Relaxed structures from a DFT study of V on Al's site at the antiphase boundary on (110) in IrAl (Pm-3m)

They can include metastable forms and reference structures, such as a clean host or a free molecule. Learned potentials proposed many of the starting structures, and made any amorphous part.

A guest at one site (Al65Ir66V, net moment 2.1 μB), relaxed in r2SCAN:
132
Lattice="0 8.4674 0 -8.9811 0 0 -1.4968 0.7234 23.4705" pbc="T T T"
Ir -8.977 1.733 0.933
Ir -5.985 1.733 0.933
Ir -2.991 1.733 0.932
Al -7.481 3.847 0.935
Al -4.491 3.847 0.939
Al -1.491 3.847 0.939
Ir -8.978 5.963 0.933
Ir -5.985 5.963 0.933
Ir -2.991 5.963 0.932
Al -7.481 8.081 0.941
Al -4.482 8.081 0.946
Al -1.499 8.081 0.945
Ir -8.978 3.844 3.039
Ir -5.986 3.844 3.039
Ir -2.992 3.844 3.037
Ir -8.979 8.078 3.039
Ir -5.985 8.077 3.039
Ir -2.991 8.078 3.039
Al -7.482 1.726 3.059
Al -4.49 1.727 3.059
Al -1.493 1.727 3.059
Al -7.482 5.959 3.059
Al -4.49 5.959 3.059
Al -1.493 5.959 3.059
Ir -8.979 1.718 5.144
Ir -5.986 1.718 5.144
Ir -2.992 1.718 5.143
Ir -8.979 5.952 5.144
Ir -5.986 5.952 5.144
Ir -2.992 5.952 5.143
Al -7.482 3.834 5.182
Al -4.488 3.834 5.182
Al -1.495 3.834 5.182
Al -7.482 8.068 5.183
Al -4.489 8.068 5.183
Al -1.494 8.068 5.183
Ir -8.979 3.816 7.243
Ir -5.986 3.816 7.243
Ir -2.992 3.816 7.243
Ir -8.979 8.05 7.244
Ir -5.985 8.05 7.244
Ir -2.992 8.05 7.244
Al -7.482 1.704 7.317
Al -4.488 1.704 7.317
Al -1.495 1.704 7.317
Al -7.482 5.938 7.317
Al -4.488 5.938 7.317
Al -1.495 5.938 7.317
Ir -8.979 1.586 9.364
Ir -5.985 1.586 9.363
Ir -2.991 1.586 9.363
Al -7.482 3.742 9.448
Al -4.488 3.741 9.448
Al -1.495 3.742 9.448
Ir -8.979 5.82 9.363
Ir -5.985 5.82 9.364
Ir -2.991 5.819 9.364
Al -7.482 7.975 9.448
Al -4.488 7.975 9.448
Al -1.495 7.975 9.448
Al -8.976 0.449 11.651
Al -5.983 0.449 11.65
Al -2.988 0.449 11.65
Ir -7.48 2.605 11.736
Ir -4.486 2.605 11.736
Ir -1.491 2.605 11.735
Al -8.976 4.684 11.652
Al -5.982 4.683 11.652
Al -2.989 4.683 11.652
Ir -7.479 6.838 11.736
Ir -4.486 6.839 11.735
Ir -1.491 6.838 11.735
Al -8.976 2.487 13.783
Al -5.984 2.488 13.783
Al -2.987 2.487 13.783
Al -8.976 6.719 13.783
Al -5.983 6.719 13.783
Al -2.987 6.719 13.782
Ir -7.479 4.608 13.855
Ir -4.485 4.608 13.856
Ir -1.491 4.608 13.855
Ir -7.479 8.842 13.854
Ir -4.485 8.842 13.853
Ir -1.492 8.842 13.854
Al -8.976 4.591 15.922
Al -5.985 4.591 15.918
Al -2.985 4.591 15.918
Al -8.976 8.824 15.916
Al -5.977 8.825 15.911
Al -2.994 8.824 15.911
Ir -7.48 2.475 15.954
Ir -4.485 2.475 15.954
Ir -1.491 2.475 15.954
Ir -7.479 6.705 15.954
Ir -4.485 6.704 15.954
Ir -1.491 6.705 15.954
Al -5.981 2.466 18.04
Al -2.99 2.466 18.04
Al -5.981 6.696 18.04
Al -2.99 6.696 18.04
Ir -7.462 8.814 18.041
Ir -1.509 8.814 18.041
Al -8.976 2.452 18.055
Ir -7.479 4.581 18.061
Ir -4.486 4.58 18.061
Ir -1.492 4.58 18.06
Al -8.976 6.71 18.055
Ir -4.486 8.814 18.066
Ir -7.462 2.482 20.174
Ir -4.486 2.458 20.176
Ir -1.511 2.482 20.174
Al -8.977 4.576 20.166
Al -5.971 4.577 20.166
Al -3.001 4.577 20.167
Ir -7.462 6.67 20.175
Ir -4.486 6.694 20.176
Ir -1.51 6.67 20.175
V -8.977 8.81 20.165
Al -6.001 8.81 20.167
Al -2.971 8.81 20.167
Al -8.977 2.443 22.274
Al -5.983 2.458 22.29
Al -2.991 2.459 22.29
Ir -7.481 4.573 22.294
Ir -4.487 4.574 22.293
Ir -1.493 4.574 22.294
Al -8.977 6.704 22.274
Al -5.983 6.688 22.29
Al -2.99 6.689 22.29
Ir -7.462 8.807 22.313
Ir -4.487 8.807 22.289
Ir -1.511 8.807 22.312

A guest at one site (Al65Ir66V), relaxed in r2SCAN:
132
Lattice="0 8.4674 0 -8.9811 0 0 -1.4968 0.7234 23.4705" pbc="T T T"
Ir -8.978 1.728 0.927
Ir -5.985 1.727 0.926
Ir -2.99 1.727 0.926
Al -7.481 3.844 0.936
Al -4.488 3.844 0.935
Al -1.494 3.844 0.936
Ir -8.978 5.961 0.928
Ir -5.985 5.961 0.926
Ir -2.991 5.961 0.926
Al -7.481 8.077 0.935
Al -4.488 8.078 0.934
Al -1.494 8.077 0.935
Ir -8.978 3.836 3.037
Ir -5.985 3.835 3.034
Ir -2.991 3.835 3.034
Ir -8.979 8.067 3.037
Ir -5.985 8.069 3.033
Ir -2.991 8.068 3.033
Al -7.482 1.717 3.057
Al -4.488 1.717 3.055
Al -1.494 1.717 3.057
Al -7.481 5.95 3.058
Al -4.488 5.95 3.056
Al -1.495 5.95 3.058
Ir -8.979 1.704 5.144
Ir -5.985 1.705 5.14
Ir -2.992 1.705 5.14
Ir -5.986 5.938 5.141
Ir -2.991 5.938 5.141
Al -7.482 3.82 5.18
Al -4.488 3.821 5.178
Al -1.494 3.82 5.18
Ir -8.979 5.938 5.151
Al -7.481 8.055 5.178
Al -4.488 8.054 5.173
Al -1.495 8.055 5.178
Ir -5.987 3.802 7.241
Ir -2.99 3.802 7.241
Ir -8.979 8.047 7.247
Ir -5.983 8.033 7.237
Ir -2.993 8.033 7.237
Al -7.477 1.687 7.322
Al -4.488 1.69 7.306
Al -1.499 1.687 7.32
Ir -8.979 3.781 7.254
Al -7.482 5.918 7.317
Al -4.488 5.919 7.314
Al -1.494 5.918 7.315
Ir -8.982 1.563 9.422
Ir -5.971 1.579 9.354
Ir -3.003 1.579 9.353
Al -7.471 3.737 9.447
Al -4.488 3.735 9.445
Al -1.505 3.738 9.447
Ir -8.98 5.807 9.358
Ir -5.983 5.814 9.364
Ir -2.993 5.814 9.362
Al -7.457 7.955 9.416
Al -4.488 7.963 9.447
Al -1.52 7.953 9.415
V -8.978 0.422 11.625
Al -5.971 0.462 11.647
Al -3 0.463 11.648
Al -8.976 4.682 11.647
Ir -7.497 2.582 11.744
Ir -4.487 2.618 11.743
Ir -1.472 2.581 11.744
Al -5.977 4.687 11.651
Al -2.995 4.687 11.651
Ir -4.485 6.846 11.747
Ir -7.502 6.871 11.747
Ir -1.466 6.87 11.748
Al -8.976 2.507 13.8
Al -5.979 2.504 13.788
Al -2.993 2.503 13.787
Ir -7.473 4.626 13.845
Ir -1.498 4.625 13.845
Al -8.975 6.73 13.812
Al -5.98 6.737 13.79
Al -2.991 6.736 13.79
Ir -7.486 8.859 13.847
Ir -1.485 8.859 13.847
Ir -4.485 4.623 13.864
Ir -4.486 8.857 13.866
Al -8.976 4.604 15.918
Al -5.984 4.604 15.923
Al -2.987 4.604 15.923
Al -8.976 8.838 15.924
Al -5.981 8.838 15.929
Al -2.991 8.837 15.928
Ir -7.478 2.487 15.956
Ir -4.486 2.487 15.963
Ir -1.494 2.487 15.956
Ir -7.476 6.721 15.961
Ir -4.485 6.719 15.964
Ir -1.495 6.721 15.961
Al -8.977 2.476 18.045
Al -5.983 2.476 18.047
Al -2.989 2.476 18.047
Al -8.977 6.708 18.046
Al -5.982 6.708 18.049
Al -2.99 6.708 18.049
Ir -7.48 4.591 18.064
Ir -4.486 4.591 18.067
Ir -1.492 4.591 18.065
Ir -7.48 8.826 18.067
Ir -4.486 8.825 18.069
Ir -1.492 8.826 18.066
Ir -7.48 2.467 20.174
Ir -4.486 2.466 20.175
Ir -1.493 2.467 20.175
Al -8.977 4.583 20.167
Al -5.983 4.583 20.167
Al -2.99 4.583 20.167
Ir -7.48 6.7 20.175
Ir -4.486 6.7 20.176
Ir -1.493 6.7 20.175
Al -8.977 8.817 20.168
Al -5.984 8.817 20.168
Al -2.989 8.817 20.168
Al -8.977 2.459 22.287
Al -5.984 2.459 22.287
Al -2.99 2.459 22.287
Ir -7.481 4.576 22.286
Ir -4.487 4.575 22.286
Ir -1.493 4.576 22.286
Al -8.978 6.692 22.287
Al -5.984 6.692 22.287
Al -2.99 6.692 22.287
Ir -7.481 8.809 22.286
Ir -4.487 8.809 22.286
Ir -1.493 8.809 22.286

A guest at one site (Al65Ir66V, net moment 1.1 μB), relaxed in r2SCAN:
132
Lattice="0 8.4674 0 -8.9811 0 0 -1.4968 0.7234 23.4705" pbc="T T T"
Ir -8.978 1.731 0.927
Ir -5.984 1.73 0.926
Ir -2.991 1.73 0.926
Al -7.481 3.847 0.936
Al -4.488 3.847 0.935
Al -1.494 3.847 0.935
Ir -8.978 5.964 0.927
Ir -5.984 5.964 0.927
Ir -2.991 5.964 0.926
Al -7.481 8.08 0.936
Al -4.488 8.081 0.936
Al -1.494 8.08 0.936
Ir -8.978 3.843 3.034
Ir -5.985 3.842 3.033
Ir -2.991 3.842 3.033
Ir -8.978 8.076 3.034
Ir -5.985 8.076 3.033
Ir -2.991 8.076 3.033
Al -7.482 1.724 3.057
Al -4.488 1.725 3.057
Al -1.494 1.724 3.057
Al -7.482 5.958 3.057
Al -4.488 5.958 3.057
Al -1.494 5.958 3.057
Ir -8.979 1.716 5.142
Ir -5.986 1.716 5.14
Ir -2.991 1.716 5.14
Ir -5.985 5.95 5.139
Ir -2.991 5.95 5.14
Ir -8.978 5.95 5.143
Al -7.482 3.832 5.18
Al -4.488 3.832 5.177
Al -1.494 3.832 5.18
Al -7.482 8.066 5.18
Al -4.488 8.066 5.179
Al -1.494 8.066 5.18
Ir -8.979 3.814 7.243
Ir -5.985 3.815 7.238
Ir -2.991 3.815 7.239
Ir -8.979 8.048 7.244
Ir -5.985 8.048 7.239
Ir -2.991 8.048 7.24
Al -7.481 1.701 7.318
Al -4.488 1.704 7.309
Al -1.495 1.701 7.318
Al -7.482 5.936 7.318
Al -4.488 5.936 7.312
Al -1.493 5.936 7.318
Ir -8.98 1.589 9.365
Ir -5.982 1.591 9.36
Ir -2.995 1.59 9.36
Al -7.477 3.743 9.443
Al -4.488 3.741 9.444
Al -1.498 3.743 9.442
Ir -8.979 5.818 9.371
Ir -5.982 5.822 9.36
Ir -2.993 5.821 9.361
Al -7.479 7.977 9.447
Al -4.488 7.975 9.44
Al -1.497 7.977 9.447
Al -5.979 0.447 11.643
Al -2.992 0.447 11.644
Al -5.978 4.689 11.646
Al -2.993 4.687 11.647
Al -8.976 0.442 11.651
Ir -7.464 2.602 11.742
Ir -4.487 2.607 11.747
Ir -1.501 2.601 11.739
Al -8.975 4.685 11.656
Ir -7.473 6.84 11.742
Ir -4.486 6.843 11.736
Ir -1.498 6.839 11.742
V -8.976 2.498 13.739
Al -5.974 2.485 13.8
Al -2.998 2.485 13.797
Al -8.976 6.72 13.784
Al -5.975 6.723 13.787
Al -2.997 6.723 13.786
Ir -7.471 4.607 13.856
Ir -4.486 4.614 13.865
Ir -1.501 4.607 13.855
Ir -7.478 8.845 13.853
Ir -4.485 8.838 13.863
Ir -1.493 8.845 13.853
Al -8.977 4.58 15.918
Al -5.984 4.593 15.929
Al -2.988 4.593 15.928
Al -8.976 8.834 15.918
Al -5.984 8.822 15.926
Al -2.987 8.822 15.926
Ir -7.47 2.472 15.962
Ir -4.486 2.473 15.97
Ir -1.502 2.472 15.963
Ir -7.479 6.707 15.956
Ir -4.486 6.707 15.966
Ir -1.493 6.707 15.956
Al -8.977 2.465 18.045
Al -8.977 6.699 18.043
Al -5.986 6.7 18.047
Al -2.986 6.7 18.047
Al -5.983 2.465 18.053
Al -2.989 2.465 18.053
Ir -7.481 4.584 18.07
Ir -4.486 4.583 18.071
Ir -1.492 4.584 18.07
Ir -7.48 8.814 18.07
Ir -4.486 8.814 18.071
Ir -1.492 8.813 18.07
Ir -7.481 2.46 20.177
Ir -4.486 2.46 20.177
Ir -1.492 2.46 20.177
Al -8.977 4.578 20.169
Al -5.984 4.578 20.169
Al -2.989 4.578 20.169
Ir -7.481 6.694 20.177
Ir -4.487 6.694 20.176
Ir -1.493 6.694 20.177
Al -8.977 8.811 20.168
Al -5.984 8.811 20.169
Al -2.989 8.811 20.169
Al -8.978 2.457 22.288
Al -5.984 2.457 22.288
Al -2.99 2.457 22.288
Ir -7.481 4.574 22.287
Ir -4.487 4.574 22.286
Ir -1.493 4.574 22.287
Al -8.978 6.691 22.287
Al -5.984 6.691 22.287
Al -2.99 6.691 22.287
Ir -7.481 8.808 22.287
Ir -4.487 8.808 22.286
Ir -1.493 8.808 22.287

A guest at one site (Al65Ir66V, net moment 1.9 μB), relaxed in r2SCAN:
132
Lattice="0 8.4674 0 -8.9811 0 0 -1.4968 0.7234 23.4705" pbc="T T T"
Ir -8.978 1.731 0.928
Ir -5.985 1.731 0.928
Ir -2.991 1.731 0.928
Al -7.481 3.847 0.937
Al -4.488 3.847 0.937
Al -1.494 3.847 0.937
Ir -8.978 5.964 0.929
Ir -5.985 5.964 0.929
Ir -2.991 5.965 0.928
Al -7.481 8.081 0.938
Al -4.488 8.081 0.938
Al -1.493 8.081 0.938
Ir -8.979 3.844 3.035
Ir -5.985 3.844 3.035
Ir -2.991 3.844 3.034
Ir -8.979 8.078 3.035
Ir -5.985 8.077 3.035
Ir -2.991 8.077 3.035
Al -7.482 1.726 3.058
Al -4.488 1.726 3.057
Al -1.494 1.726 3.058
Al -7.482 5.959 3.058
Al -4.488 5.959 3.058
Al -1.494 5.96 3.058
Ir -8.979 1.719 5.141
Ir -5.985 1.718 5.14
Ir -2.991 1.718 5.141
Ir -8.979 5.952 5.141
Ir -5.986 5.952 5.141
Ir -2.991 5.952 5.141
Al -7.482 3.834 5.18
Al -4.488 3.834 5.18
Al -1.494 3.834 5.18
Al -7.482 8.068 5.18
Al -4.488 8.068 5.18
Al -1.495 8.068 5.18
Ir -8.979 3.818 7.242
Ir -5.986 3.817 7.241
Ir -2.991 3.817 7.241
Ir -8.979 8.051 7.24
Ir -5.986 8.05 7.24
Ir -2.991 8.05 7.24
Al -7.482 1.705 7.314
Al -4.488 1.705 7.313
Al -1.495 1.705 7.314
Al -7.483 5.939 7.317
Al -4.488 5.938 7.314
Al -1.494 5.938 7.317
Ir -8.979 1.587 9.36
Ir -5.984 1.588 9.358
Ir -2.992 1.588 9.359
Al -7.483 3.742 9.449
Al -4.489 3.743 9.445
Al -1.494 3.742 9.449
Ir -8.979 5.821 9.367
Ir -5.985 5.82 9.361
Ir -2.992 5.82 9.362
Al -7.482 7.977 9.445
Al -4.488 7.975 9.442
Al -1.495 7.977 9.445
Al -8.976 0.451 11.647
Al -5.976 0.453 11.641
Al -2.995 0.452 11.641
Al -5.987 4.685 11.649
Al -2.984 4.684 11.65
Ir -7.481 2.607 11.736
Ir -4.486 2.608 11.732
Ir -1.49 2.606 11.735
Al -8.976 4.684 11.656
Ir -7.478 6.843 11.733
Ir -4.486 6.839 11.734
Ir -1.492 6.842 11.733
Al -8.976 2.478 13.792
Al -5.981 2.488 13.78
Al -2.99 2.488 13.78
Al -8.976 6.728 13.791
Al -5.98 6.718 13.782
Al -2.991 6.718 13.781
Ir -7.465 8.84 13.839
Ir -1.505 8.839 13.838
Ir -7.477 4.61 13.856
Ir -4.485 4.609 13.852
Ir -1.493 4.609 13.855
Ir -4.485 8.841 13.858
Al -8.976 4.589 15.922
Al -5.97 4.59 15.921
Al -3.001 4.59 15.921
V -8.976 8.826 15.919
Al -5.996 8.823 15.923
Al -2.975 8.823 15.923
Ir -7.464 2.489 15.955
Ir -4.486 2.471 15.961
Ir -1.508 2.49 15.955
Ir -7.466 6.688 15.956
Ir -4.485 6.706 15.961
Ir -1.505 6.689 15.956
Al -8.976 2.45 18.033
Al -5.983 2.465 18.049
Al -2.989 2.465 18.049
Al -8.976 6.709 18.034
Al -5.983 6.695 18.049
Al -2.989 6.695 18.049
Ir -7.48 4.579 18.072
Ir -4.486 4.579 18.074
Ir -1.492 4.579 18.073
Ir -7.462 8.812 18.089
Ir -4.486 8.813 18.072
Ir -1.508 8.812 18.088
Ir -7.481 2.46 20.181
Ir -4.486 2.46 20.181
Ir -1.492 2.46 20.181
Al -8.977 4.575 20.166
Al -5.987 4.576 20.17
Al -2.986 4.576 20.17
Ir -7.481 6.69 20.182
Ir -4.486 6.69 20.181
Ir -1.492 6.69 20.182
Al -8.977 8.809 20.17
Al -5.978 8.809 20.177
Al -2.994 8.809 20.177
Al -8.978 2.456 22.288
Al -5.985 2.457 22.288
Al -2.989 2.457 22.288
Ir -7.481 4.573 22.29
Ir -4.487 4.573 22.289
Ir -1.493 4.573 22.29
Al -8.978 6.689 22.288
Al -5.985 6.689 22.288
Al -2.989 6.689 22.288
Ir -7.481 8.807 22.291
Ir -4.487 8.807 22.291
Ir -1.493 8.807 22.291

A guest at one site (Al65Ir66V, net moment 2.2 μB), relaxed in r2SCAN:
132
Lattice="0 8.4674 0 -8.9811 0 0 -1.4968 0.7234 23.4705" pbc="T T T"
Ir -2.991 1.732 0.928
Al -7.481 3.835 0.924
Al -4.487 3.85 0.939
Al -1.495 3.85 0.939
Ir -8.978 5.965 0.934
Ir -5.985 5.965 0.934
Ir -2.991 5.965 0.933
Al -7.481 8.094 0.924
Al -4.487 8.08 0.939
Al -1.495 8.08 0.94
Ir -8.996 1.731 0.953
Ir -5.967 1.731 0.953
Ir -8.978 3.846 3.041
Ir -5.986 3.846 3.041
Ir -2.991 3.846 3.039
Ir -8.978 8.076 3.041
Ir -5.986 8.076 3.041
Ir -2.991 8.076 3.04
Al -7.482 1.726 3.063
Al -4.483 1.727 3.068
Al -1.5 1.726 3.067
Al -7.482 5.96 3.057
Al -4.492 5.96 3.061
Al -1.491 5.96 3.061
Ir -8.979 1.719 5.147
Ir -5.985 1.719 5.147
Ir -2.992 1.719 5.147
Ir -8.979 5.953 5.146
Ir -5.986 5.952 5.146
Ir -2.992 5.952 5.145
Al -7.482 3.835 5.182
Al -4.49 3.836 5.182
Al -1.494 3.836 5.182
Al -7.482 8.068 5.182
Al -4.49 8.067 5.182
Al -1.494 8.067 5.182
Ir -8.979 3.817 7.245
Ir -5.986 3.817 7.245
Ir -2.992 3.817 7.244
Ir -8.979 8.051 7.245
Ir -5.986 8.051 7.245
Ir -2.992 8.051 7.244
Al -7.482 1.705 7.319
Al -4.489 1.705 7.319
Al -1.494 1.705 7.319
Al -7.482 5.939 7.318
Al -4.488 5.939 7.318
Al -1.495 5.938 7.317
Ir -8.979 1.586 9.365
Ir -5.985 1.586 9.365
Ir -2.992 1.586 9.365
Al -7.482 3.742 9.449
Al -4.488 3.742 9.449
Al -1.495 3.742 9.449
Ir -8.98 5.82 9.364
Ir -5.985 5.82 9.365
Ir -2.99 5.82 9.365
Al -7.482 7.975 9.449
Al -4.488 7.975 9.449
Al -1.495 7.975 9.449
Al -8.976 0.449 11.653
Al -5.982 0.449 11.653
Al -2.989 0.448 11.653
Ir -7.479 2.604 11.736
Ir -4.485 2.605 11.736
Ir -1.492 2.604 11.736
Al -8.976 4.683 11.652
Al -5.982 4.683 11.652
Al -2.989 4.683 11.652
Ir -7.478 6.838 11.738
Ir -4.487 6.838 11.737
Ir -1.492 6.838 11.736
Al -8.976 2.486 13.782
Al -5.983 2.486 13.782
Al -2.988 2.486 13.782
Al -8.976 6.719 13.784
Al -5.982 6.72 13.784
Al -2.989 6.719 13.783
Ir -7.479 4.607 13.857
Ir -4.485 4.607 13.857
Ir -1.491 4.607 13.856
Ir -7.479 8.841 13.857
Ir -4.485 8.841 13.857
Ir -1.491 8.841 13.857
Al -8.976 4.59 15.919
Al -5.983 4.591 15.919
Al -2.987 4.591 15.919
Al -8.976 8.823 15.919
Al -5.983 8.822 15.919
Al -2.987 8.822 15.919
Ir -7.479 2.472 15.955
Ir -4.485 2.472 15.954
Ir -1.492 2.472 15.955
Ir -7.479 6.705 15.955
Ir -4.485 6.705 15.957
Ir -1.491 6.705 15.955
Al -8.976 2.464 18.039
Al -5.977 2.464 18.034
Al -2.994 2.464 18.034
Al -8.976 6.698 18.044
Al -5.986 6.698 18.041
Al -2.985 6.698 18.041
Ir -7.48 4.582 18.061
Ir -4.486 4.582 18.062
Ir -1.491 4.582 18.061
Ir -7.48 8.812 18.061
Ir -4.486 8.812 18.062
Ir -1.491 8.812 18.061
Ir -7.462 2.459 20.149
Ir -1.51 2.459 20.149
Ir -4.486 2.459 20.173
Al -8.977 4.564 20.178
Al -5.982 4.578 20.162
Al -2.99 4.578 20.162
Ir -7.48 6.693 20.168
Ir -4.486 6.693 20.168
Ir -1.492 6.693 20.168
Al -8.977 8.823 20.178
Al -5.982 8.808 20.162
Al -2.99 8.808 20.162
V -8.977 2.457 22.286
Al -6.002 2.457 22.286
Al -2.972 2.457 22.286
Ir -7.463 4.597 22.286
Ir -4.487 4.572 22.286
Ir -1.512 4.597 22.286
Al -8.977 6.691 22.286
Al -5.972 6.691 22.286
Al -3.002 6.691 22.286
Ir -7.462 8.784 22.286
Ir -4.487 8.809 22.286
Ir -1.511 8.784 22.286
